Relaxed crystal structures

Zr3Se2S2 (C2/m), relaxed in r2SCAN:
{"group": "C2/m", "cell": {"a": 12.441, "b": 3.678, "c": 6.536, "beta": 99.91}, "sites": [["Zr", "2a", 0, 0, 0], ["Zr", "4i", 0.2497, 0, 0.7914], ["Se", "4i", 0.1291, 0, 0.3769], ["S", "4i", 0.3862, 0, 0.143]]}

Sc3As2S (Immm), relaxed in r2SCAN:
{"group": "Immm", "cell": {"a": 3.816, "b": 11.432, "c": 5.397}, "sites": [["S", "2a", 0, 0, 0], ["As", "4g", 0, 0.333, 0], ["Sc", "2c", 0.5, 0.5, 0], ["Sc", "4h", 0, 0.3338, 0.5]]}
